Relaxed surfaces of PbIBr (P-3m1)

Miller indices refer to the conventional cell with roughly a = 4.5 Å, c = 13.4 Å. A slab's termination, or an adsorbate's site, needn't be the most stable one. Unless it was free, the lattice is the bulk crystal's, which may come from another functional.

A (0001) slab (2 Br, 2 I and 2 Pb atoms), relaxed in r2SCAN+rVV10:
6
Lattice="4.4862 0 0 -2.2431 3.8852 0 0 0 24.378" pbc="T T F"
I 0 2.59 7.21
Pb 0 0 9.141
Br 2.243 1.295 10.747
Br 0 2.59 13.631
Pb 0 0 15.237
I 2.243 1.295 17.168

A (0001) slab (4 Br, 4 I and 4 Pb atoms), relaxed in r2SCAN+rVV10 with the first 6 atoms held:
12
Lattice="4.4862 0 0 -2.2431 3.8852 0 0 0 37.6635" pbc="T T F"
Br 0 2.59 13.631
Pb 0 0 15.237
I 2.243 1.295 17.168
I 0 2.59 20.495
Pb 0 0 22.427
Br 2.243 1.295 24.032
I 0 2.59 7.21
Pb 0 0 9.141
Br 2.243 1.295 10.747
Br 0 2.59 26.917
Pb 0 0 28.522
I 2.243 1.295 30.453
